Relaxed structures from a DFT study of a stack of SiO2 on the polar faces of 4H-SiC (model 2)

They can include metastable forms and reference structures, such as a clean host or a free molecule. Learned potentials proposed many of the starting structures, and made any amorphous part.

A periodic cell (C91H8O62Si119), relaxed in r2SCAN:
280
Lattice="11.0972 0 0 -0.4268 11.089 0 -0.5752 0.4311 25.8088" pbc="T T T"
C 1.587 0.622 0.674
C 9.681 1.321 0.656
C 3.687 2.869 0.695
C 8.818 4.262 0.726
C 5.819 5.071 0.7
C 2.791 5.8 0.716
C 7.071 10.177 0.677
C 4.12 10.985 0.689
C 6.685 2.064 0.764
C 0.702 3.563 0.804
C -0.186 6.509 0.769
C 7.956 7.255 0.765
C 4.962 7.996 0.75
C 1.959 8.739 0.768
C 10.098 9.477 0.771
Si 3.264 1.136 1.335
Si 0.283 1.826 1.341
Si 8.394 2.544 1.34
Si 5.4 3.313 1.315
Si 7.547 5.526 1.337
Si 4.509 6.29 1.339
Si 3.68 9.229 1.304
Si 0.707 9.99 1.335
Si 8.807 10.699 1.293
Si 6.253 0.355 1.351
Si 2.403 4.074 1.376
Si 10.507 4.781 1.398
Si 1.526 7.025 1.376
Si 9.652 7.757 1.369
Si 6.661 8.462 1.364
C 6.246 0.352 3.239
C 3.264 1.113 3.229
C 0.272 1.83 3.236
C 8.389 2.565 3.235
C 5.397 3.327 3.217
C 7.528 5.525 3.235
C 4.528 6.274 3.235
C 3.683 9.248 3.215
C 0.697 9.988 3.233
C 8.789 10.707 3.206
C 2.406 4.062 3.258
C 10.51 4.792 3.274
C 1.544 7.019 3.26
C 9.658 7.753 3.257
C 6.67 8.486 3.251
Si 1.554 0.611 3.869
Si 9.66 1.335 3.858
Si 6.674 2.086 3.854
Si 3.692 2.834 3.869
Si 0.697 3.558 3.882
Si 8.801 4.291 3.874
Si 5.816 5.045 3.859
Si 2.827 5.786 3.879
Si -0.16 6.524 3.885
Si 7.952 7.254 3.87
Si 4.956 8.004 3.856
Si 1.975 8.754 3.859
Si 10.085 9.486 3.854
Si 7.096 10.212 3.862
Si 4.109 10.962 3.859
C 9.665 1.345 5.746
C 6.668 2.092 5.744
C 5.813 5.039 5.748
C 4.954 7.999 5.742
C 1.973 8.748 5.748
C 10.089 9.486 5.743
C 7.099 10.222 5.745
C 4.106 10.964 5.747
C 1.552 0.614 5.76
C 3.687 2.829 5.761
C 0.697 3.562 5.77
C 8.802 4.293 5.759
C 2.826 5.779 5.761
C -0.153 6.521 5.765
C 7.953 7.252 5.752
Si 10.94 0.117 6.391
Si 7.954 0.867 6.37
Si 4.966 1.597 6.392
Si 1.98 2.334 6.402
Si 10.086 3.067 6.397
Si 7.093 3.813 6.394
Si 4.109 4.555 6.399
Si 1.124 5.289 6.405
Si 9.24 6.017 6.382
Si 6.239 6.763 6.371
Si 3.242 7.507 6.375
Si 0.267 8.25 6.387
Si 8.383 8.986 6.366
Si 5.384 9.727 6.366
Si 2.401 10.469 6.391
C 8.383 8.986 8.248
C 7.956 0.882 8.254
C 4.967 1.599 8.293
C 1.978 2.336 8.301
C 10.089 3.071 8.297
C 7.093 3.818 8.296
C 4.106 4.556 8.3
C 1.125 5.288 8.306
C 9.252 6.008 8.264
C 6.239 6.761 8.258
C 3.229 7.501 8.257
C 0.266 8.248 8.285
C 5.383 9.724 8.25
C 2.399 10.469 8.289
C -0.588 11.206 8.29
Si 7.973 7.24 8.838
Si 4.932 7.986 8.846
Si 7.103 10.243 8.83
Si 1.544 0.611 8.924
Si 9.658 1.351 8.921
Si 6.676 2.094 8.923
Si 3.686 2.831 8.93
Si 0.697 3.565 8.935
Si 8.806 4.299 8.925
Si 5.81 5.049 8.927
Si 2.827 5.789 8.936
Si -0.153 6.522 8.925
Si 1.972 8.741 8.911
Si 10.081 9.476 8.907
Si 4.114 10.955 8.904
C 7.98 7.231 10.685
C 4.922 7.974 10.699
C 7.107 10.25 10.675
C 1.539 0.614 10.819
C 9.656 1.347 10.823
C 6.682 2.09 10.827
C 3.687 2.832 10.823
C 0.695 3.57 10.831
C 8.8 4.302 10.825
C 5.807 5.046 10.833
C 2.825 5.795 10.847
C -0.151 6.527 10.829
C 1.981 8.746 10.803
C 10.082 9.471 10.801
C 4.12 10.952 10.793
Si 6.669 8.487 11.119
Si 6.269 0.344 11.41
Si 3.259 1.096 11.427
Si 7.52 5.56 11.425
Si 9.636 7.743 11.426
Si 3.705 9.215 11.415
Si 0.698 9.967 11.438
Si 8.783 10.696 11.408
Si 0.258 1.852 11.474
Si 8.388 2.577 11.488
Si 5.396 3.31 11.476
Si 2.403 4.065 11.475
Si 10.505 4.803 11.46
Si 4.534 6.289 11.478
Si 1.554 7.044 11.486
C 6.664 8.477 12.845
C 6.297 0.313 13.32
C 3.268 1.083 13.31
C 7.503 5.593 13.324
C 3.752 9.211 13.323
C 0.702 9.966 13.335
C 8.764 10.66 13.306
C 0.241 1.862 13.399
C 8.399 2.579 13.431
C 5.403 3.287 13.4
C 2.407 4.069 13.377
C 10.493 4.817 13.351
C 1.552 7.084 13.41
C 9.604 7.743 13.36
C 4.545 6.299 13.468
Si 7.044 9.973 13.841
Si 1.542 0.615 13.925
Si 7.775 7.426 13.859
Si 5.2 8.067 13.884
Si 10.073 9.454 13.883
Si 4.161 10.947 13.857
Si 9.645 1.261 14.014
Si 6.699 2.022 13.998
Si 3.671 2.795 13.962
Si 0.677 3.606 14.006
Si 8.778 4.368 13.974
Si 5.837 5.036 13.973
Si 2.799 5.812 14.047
Si -0.183 6.547 13.97
Si 2.047 8.831 14.028
C 6.679 8.504 15.164
H 1.511 0.614 15.391
O 9.978 9.428 15.515
O 4.255 10.894 15.488
O 9.715 0.908 15.646
O 6.761 1.885 15.63
O 3.593 2.673 15.588
O 8.624 4.525 15.616
O 6.015 5.031 15.61
O -0.058 6.417 15.608
O 0.684 3.872 15.651
O 2.5 5.757 15.69
O 2.23 9.228 15.666
H 6.697 8.518 16.249
Si 1.006 5.365 16.273
Si 3.175 10.273 16.521
Si 9.595 10.626 16.505
Si 7.327 4.825 16.55
Si 3.567 2.04 17.065
O 2.923 0.53 17.168
Si 6.59 2.122 17.22
O 7.54 6.087 17.514
O 8.33 10.205 17.45
O -0.245 10.802 17.498
O 5.061 1.921 17.649
O 7.058 3.617 17.566
O 4.036 9.546 17.67
O 0.834 5.48 17.871
O 2.768 3.099 17.997
O 7.5 1.215 18.162
O 5.793 7.722 18.459
Si 7.924 11.095 18.755
O 0.742 1.832 18.87
Si 6.911 6.645 18.888
Si 4.491 8.577 18.857
Si 0.171 0.369 18.966
O 3.283 7.551 19.085
Si 1.928 2.781 19.344
O 9.73 0.457 19.47
Si 0.548 5.41 19.468
O 8.104 7.457 19.588
O 6.34 5.497 19.91
O 10.113 5.772 19.875
O -0.5 8.363 19.927
O 7.061 10.383 19.907
O 1.097 3.996 19.987
O 0.678 10.653 20.018
O 3.779 5.241 20.299
Si 9.507 7.221 20.313
O 4.761 9.337 20.266
O 5.314 0.804 20.365
O 2.929 2.113 20.413
O 1.412 6.443 20.356
Si 2.994 6.647 20.379
Si 5.697 10.559 20.757
Si 5.228 4.84 20.902
Si 0.196 9.434 20.938
Si 4.356 1.859 21.116
O 5.23 3.232 21.081
O 3.495 7.387 21.721
O 1.4 8.858 21.827
O 9.183 7.448 21.892
O 10.139 9.899 21.982
O 6.03 10.616 22.346
O 5.377 5.43 22.411
O 3.991 1.207 22.559
Si 2.704 8.419 22.661
Si 9.351 8.772 22.82
O 3.548 9.723 23.095
O 8.006 9.398 23.415
Si 6.997 10.642 23.641
Si 3.098 11.183 23.628
O 8.141 1.001 23.772
Si 5.503 4.705 23.844
O 1.481 11.06 23.864
O 4.58 3.372 24.035
O 7.018 4.193 23.96
O 2.438 7.636 24.047
O -0.424 1.144 24.085
O 1.891 2.495 24.126
O 2.702 4.937 24.059
O 10.236 8.307 24.094
O 9.362 3.375 24.205
O 0.446 6.02 24.234
O 8.957 6.015 24.211
Si 1.09 1.159 24.623
Si 9.283 1.803 24.599
Si 3.071 3.468 24.656
Si 8.388 4.583 24.693
Si 1.99 6.226 24.69
Si 10.255 6.83 24.75
O 6.236 10.38 25.048
O 4.148 0.556 25.054
O 5.221 5.773 25.052
H 6.105 2.438 25.48
H 0.125 4.015 25.518
H 7.36 7.712 25.477
H 4.423 8.416 25.464
H 1.349 9.155 25.484
H 9.549 9.864 25.488

A periodic cell (C91H8O62Si119), relaxed in HSE06:
280
Lattice="11.0972 0 0 -0.4268 11.089 0 -0.5752 0.4311 25.8088" pbc="T T T"
C 1.586 0.624 0.691
C 9.68 1.32 0.67
C 3.686 2.873 0.715
C 8.817 4.261 0.744
C 5.818 5.074 0.707
C 2.791 5.805 0.733
C 7.072 10.176 0.674
C 4.119 10.985 0.692
C 6.683 2.067 0.781
C 0.7 3.565 0.819
C -0.187 6.51 0.787
C 7.956 7.255 0.783
C 4.961 7.998 0.769
C 1.959 8.74 0.787
C 10.099 9.476 0.788
Si 3.266 1.137 1.348
Si 5.4 3.317 1.331
Si 3.68 9.232 1.323
Si 8.805 10.698 1.306
Si 6.252 0.353 1.359
Si 0.282 1.827 1.355
Si 8.394 2.543 1.355
Si 2.401 4.077 1.391
Si 10.505 4.782 1.413
Si 7.545 5.526 1.354
Si 4.51 6.291 1.356
Si 1.524 7.027 1.393
Si 9.652 7.758 1.388
Si 6.662 8.465 1.377
Si 0.707 9.992 1.352
C 6.246 0.352 3.246
C 3.264 1.114 3.239
C 0.271 1.832 3.247
C 8.389 2.565 3.246
C 5.397 3.329 3.229
C 7.526 5.526 3.248
C 4.527 6.274 3.248
C 3.683 9.25 3.228
C 0.697 9.99 3.245
C 8.788 10.707 3.215
C 2.404 4.063 3.27
C 10.509 4.793 3.287
C 1.544 7.02 3.273
C 9.658 7.754 3.271
C 6.67 8.488 3.262
Si 1.555 0.613 3.877
Si 9.66 1.336 3.866
Si 6.674 2.086 3.861
Si 3.692 2.836 3.877
Si 0.696 3.559 3.89
Si 8.801 4.291 3.883
Si 5.815 5.046 3.869
Si 2.826 5.787 3.888
Si -0.16 6.525 3.894
Si 7.951 7.255 3.878
Si 4.956 8.005 3.864
Si 1.974 8.756 3.868
Si 10.084 9.487 3.862
Si 7.096 10.213 3.869
Si 4.11 10.964 3.868
C 6.667 2.093 5.748
C 4.953 8 5.747
C 10.089 9.487 5.748
C 7.099 10.224 5.75
C 1.552 0.615 5.765
C 9.665 1.345 5.751
C 3.687 2.83 5.766
C 0.697 3.562 5.775
C 8.801 4.294 5.764
C 5.813 5.04 5.755
C 2.826 5.78 5.766
C -0.153 6.522 5.771
C 7.953 7.253 5.758
C 1.973 8.75 5.753
C 4.106 10.966 5.753
Si 10.94 0.118 6.393
Si 7.954 0.869 6.371
Si 4.966 1.598 6.394
Si 1.98 2.336 6.405
Si 10.086 3.068 6.4
Si 7.093 3.814 6.397
Si 4.108 4.555 6.402
Si 1.123 5.289 6.408
Si 9.24 6.017 6.383
Si 6.238 6.764 6.373
Si 3.241 7.507 6.377
Si 0.267 8.251 6.39
Si 8.383 8.987 6.367
Si 5.384 9.728 6.367
Si 2.401 10.47 6.394
C 8.384 8.987 8.246
C 5.383 9.725 8.248
C 7.957 0.884 8.251
C 4.968 1.6 8.292
C 1.978 2.337 8.301
C 10.089 3.071 8.297
C 7.093 3.819 8.295
C 4.105 4.557 8.299
C 1.125 5.288 8.305
C 9.253 6.008 8.261
C 6.239 6.761 8.257
C 3.227 7.502 8.254
C 0.265 8.249 8.284
C 2.399 10.47 8.288
C -0.588 11.207 8.29
Si 7.974 7.24 8.83
Si 4.931 7.986 8.838
Si 7.103 10.245 8.822
Si 1.543 0.612 8.921
Si 9.658 1.352 8.918
Si 6.676 2.095 8.919
Si 3.686 2.832 8.926
Si 0.697 3.566 8.932
Si 8.806 4.3 8.921
Si 5.81 5.05 8.923
Si 2.826 5.789 8.933
Si -0.153 6.523 8.921
Si 1.972 8.741 8.907
Si 10.081 9.476 8.903
Si 4.114 10.956 8.899
C 7.982 7.231 10.674
C 4.92 7.973 10.687
C 7.108 10.252 10.663
C 1.539 0.614 10.812
C 9.656 1.348 10.816
C 6.682 2.091 10.82
C 3.687 2.832 10.816
C 0.694 3.571 10.825
C 8.8 4.303 10.818
C 5.806 5.046 10.826
C 2.825 5.795 10.84
C -0.152 6.529 10.822
C 1.98 8.746 10.795
C 10.082 9.472 10.794
C 4.12 10.953 10.785
Si 6.668 8.488 11.095
Si 6.27 0.344 11.398
Si 3.26 1.096 11.416
Si 10.504 4.804 11.45
Si 7.52 5.562 11.413
Si 9.636 7.745 11.418
Si 3.705 9.215 11.401
Si 0.698 9.967 11.429
Si 8.783 10.697 11.398
Si 0.258 1.853 11.465
Si 8.388 2.579 11.479
Si 5.396 3.311 11.468
Si 2.403 4.065 11.466
Si 4.534 6.29 11.468
Si 1.553 7.044 11.475
C 6.664 8.477 12.818
C 6.299 0.312 13.304
C 3.269 1.081 13.296
C 10.491 4.819 13.338
C 7.503 5.597 13.308
C 9.602 7.745 13.348
C 3.754 9.207 13.303
C 0.701 9.964 13.323
C 8.762 10.661 13.293
C 0.242 1.863 13.386
C 8.4 2.581 13.417
C 5.403 3.287 13.389
C 2.408 4.068 13.365
C 4.543 6.302 13.449
C 1.551 7.085 13.394
Si 7.773 7.429 13.834
Si 7.042 9.971 13.816
Si 4.163 10.942 13.836
Si 1.543 0.613 13.908
Si 5.203 8.067 13.856
Si 10.07 9.457 13.871
Si 9.646 1.261 13.997
Si 6.701 2.021 13.979
Si 3.671 2.792 13.95
Si 0.676 3.61 13.989
Si 8.774 4.372 13.959
Si 5.837 5.042 13.953
Si 2.796 5.812 14.029
Si -0.183 6.548 13.952
Si 2.05 8.83 14.007
C 6.679 8.503 15.129
H 1.515 0.61 15.374
O 9.973 9.438 15.503
O 4.261 10.878 15.464
O 9.72 0.912 15.625
O 6.769 1.881 15.607
O 3.59 2.659 15.574
O 0.682 3.879 15.631
O 8.61 4.533 15.598
O 6.01 5.05 15.586
O -0.058 6.42 15.588
O 2.24 9.217 15.642
O 2.495 5.76 15.669
H 6.695 8.515 16.213
Si 1.003 5.37 16.251
Si 7.314 4.832 16.531
Si 3.188 10.253 16.496
Si 9.593 10.637 16.491
Si 3.575 2.014 17.045
O 2.932 0.505 17.141
Si 6.592 2.12 17.194
O 8.327 10.226 17.438
O 7.031 3.622 17.536
O 7.524 6.078 17.512
O -0.254 10.814 17.491
O 5.069 1.887 17.618
O 4.049 9.524 17.642
O 0.83 5.479 17.849
O 2.785 3.059 17.995
O 7.517 1.241 18.144
O 5.803 7.716 18.477
Si 7.925 11.116 18.742
Si 4.503 8.582 18.849
O 0.755 1.816 18.89
Si 6.913 6.63 18.895
Si 0.165 0.362 18.966
O 3.295 7.561 19.087
Si 1.944 2.766 19.344
Si 0.562 5.404 19.447
O 9.727 0.467 19.463
O 8.116 7.427 19.589
O 6.348 5.488 19.926
O 10.13 5.752 19.875
O -0.501 8.337 19.938
O 7.058 10.412 19.894
O 1.12 3.994 19.96
O 0.655 10.629 20.016
O 4.769 9.362 20.245
O 3.795 5.26 20.311
O 1.425 6.439 20.329
Si 9.513 7.193 20.32
O 5.32 0.823 20.391
O 2.936 2.115 20.43
Si 3.001 6.658 20.376
Si 5.704 10.575 20.757
Si 5.233 4.848 20.922
Si 0.181 9.417 20.943
Si 4.357 1.868 21.14
O 5.222 3.244 21.11
O 3.484 7.405 21.718
O 1.382 8.855 21.84
O 9.182 7.42 21.896
O 10.119 9.874 21.982
O 6.04 10.614 22.346
O 5.378 5.438 22.431
O 3.99 1.214 22.581
Si 2.691 8.423 22.667
Si 9.336 8.746 22.821
O 3.528 9.731 23.098
O 7.989 9.372 23.408
Si 7.003 10.63 23.644
Si 3.09 11.188 23.642
O 8.16 0.98 23.78
Si 5.501 4.714 23.863
O 1.478 11.074 23.881
O 7.013 4.203 23.979
O -0.417 1.161 24.102
O 4.578 3.384 24.06
O 2.698 4.943 24.083
O 2.438 7.635 24.051
O 10.213 8.297 24.103
O 1.898 2.502 24.15
O 9.347 3.369 24.219
O 8.961 6.005 24.232
O 0.447 6.028 24.255
Si 1.093 1.17 24.643
Si 9.283 1.799 24.612
Si 3.07 3.478 24.679
Si 8.384 4.579 24.712
Si 1.988 6.233 24.707
Si 10.251 6.828 24.768
O 4.143 0.533 25.073
O 5.22 5.77 25.078
O 6.257 10.38 25.06
H 6.102 2.449 25.497
H 0.121 4.019 25.533
H 7.363 7.711 25.497
H 4.418 8.417 25.484
H 1.352 9.157 25.503
H 9.553 9.857 25.506
